Relaxed structures from a DFT study of acetylacetone (enol) adsorbed on hydroxylated monoclinic ZrO2(-111), with 4.5 bridging OH per nm²

They can include metastable forms and reference structures, such as a clean host or a free molecule. Learned potentials proposed many of the starting structures, and made any amorphous part.

A slab (C5H20O80Zr36), relaxed in r2SCAN+rVV10 with the first 45 atoms held:
141
Lattice="11.9703 0 0 -4.9808 11.1149 0 0 0 31" pbc="T T F"
H 0.136 2.003 5.001
H 6.455 5.707 5.001
H 0.808 9.414 5
H 7.439 2.711 5.131
H 1.79 6.416 5.131
H -3.862 10.115 5.135
O -0.314 2.757 5.399
O 6.005 6.461 5.4
O 0.357 10.167 5.4
O 7.946 3.331 5.665
O 2.297 7.037 5.664
O -3.355 10.739 5.665
O 10.665 0.424 6.316
O 5.014 4.129 6.315
O -0.636 7.834 6.316
O 4.149 0.677 6.63
O 8.146 0.699 6.563
Zr 9.684 2.355 6.648
O -1.501 4.382 6.631
O 2.496 4.404 6.561
Zr 4.033 6.059 6.648
O -3.155 8.109 6.562
O 4.819 8.087 6.63
Zr -1.617 9.764 6.647
Zr 3.741 2.632 7.046
Zr -1.91 6.337 7.046
Zr 4.411 10.042 7.046
Zr 6.226 0.108 7.101
Zr 0.575 3.813 7.1
Zr 6.894 7.518 7.101
O 1.75 2.014 7.175
O 8.07 5.719 7.178
O 2.42 9.424 7.178
Zr 0.501 0.4 7.405
Zr 6.821 4.106 7.405
Zr 1.17 7.811 7.405
O 5.89 2.14 7.743
O 0.24 5.845 7.743
O 6.559 9.55 7.743
O -0.659 2.231 8.026
O 5.661 5.936 8.027
O 0.011 9.641 8.027
O 8.57 3.07 8.241
O 2.919 6.775 8.241
O -2.731 10.48 8.24
O 3.802 3.006 8.984
O -1.859 6.714 8.989
O 4.47 10.434 8.997
O 6.696 0.196 9.324
O 1.029 3.899 9.302
O 7.347 7.608 9.329
O 0.24 0.313 9.544
O 6.568 4.016 9.545
O 0.909 7.723 9.546
Zr 5.569 2.024 9.841
Zr -0.095 5.735 9.844
Zr 6.208 9.457 9.886
O 4.254 0.464 10.023
O -1.41 4.17 10.021
O 4.91 7.876 10.022
Zr -0.268 2.33 10.144
Zr 6.037 6.045 10.161
Zr 0.394 9.75 10.167
Zr 8.622 3.557 10.272
Zr 2.964 7.257 10.256
Zr -2.677 10.958 10.252
O 9.751 1.741 10.442
O 4.086 5.434 10.397
O -1.561 9.129 10.411
Zr 8.46 0.145 10.615
Zr 2.777 3.865 10.57
Zr -2.885 7.568 10.588
O 1.808 1.866 10.848
O 8.084 5.576 10.894
O 2.454 9.286 10.885
O 7.307 1.988 11.125
O 1.643 5.687 11.099
O -3.999 9.41 11.118
O 4.572 2.932 11.425
O -1.129 6.573 11.449
O 5.204 10.302 11.499
O -0.141 2.88 12.136
O 6.075 6.509 12.198
O 0.427 10.194 12.189
O 3.321 7.33 12.38
O -2.306 11.075 12.392
O 8.927 3.7 12.462
O 8.098 0.043 12.736
O 2.466 3.748 12.671
O -3.23 7.458 12.693
Zr 1.559 1.766 13.002
Zr 7.817 5.495 13.047
Zr 2.181 9.166 13.013
O 0.235 0.201 13.231
O 0.921 7.571 13.245
Zr 7.718 2.041 13.303
Zr 2.126 5.783 13.312
Zr -3.58 9.504 13.324
Zr 4.588 3.253 13.373
Zr -1.073 6.983 13.382
O 6.607 3.861 13.471
Zr 5.237 10.747 13.536
O 5.745 1.431 13.667
O 9.805 1.707 13.714
Zr -1.228 3.606 13.685
O 0.195 5.213 13.847
O 4.18 5.225 13.81
Zr 4.954 7.25 13.775
O -1.494 8.919 13.803
Zr -0.69 10.944 13.766
O 6.5 8.916 13.885
O 3.313 1.778 14.146
O -2.351 5.468 14.144
O 3.971 9.118 14.06
O 0.455 2.547 14.681
O 1.038 9.942 14.746
O 6.696 6.336 14.785
O 2.96 6.841 15.039
O -2.692 10.561 15.021
H 7.187 7.056 15.197
H 1.825 0.197 15.407
H 0.895 3.07 15.355
H 2.464 7.59 15.391
H 1.582 10.398 15.402
O 7.837 1.866 15.508
O 4.909 11.042 15.73
H 9.442 2.659 15.9
O 10.025 3.449 15.891
H 9.446 4.217 15.987
H 5.289 1.684 16.245
C 7.34 1.216 16.495
C 4.197 10.62 16.673
H 4.318 8.523 16.852
C 6.04 1.728 17.04
C 7.943 0.094 17.064
H 6.153 2.784 17.297
C 4.667 9.4 17.411
H 5.756 9.373 17.418
H 5.688 1.171 17.906
H 2.458 10.762 17.912
H 4.272 9.333 18.424
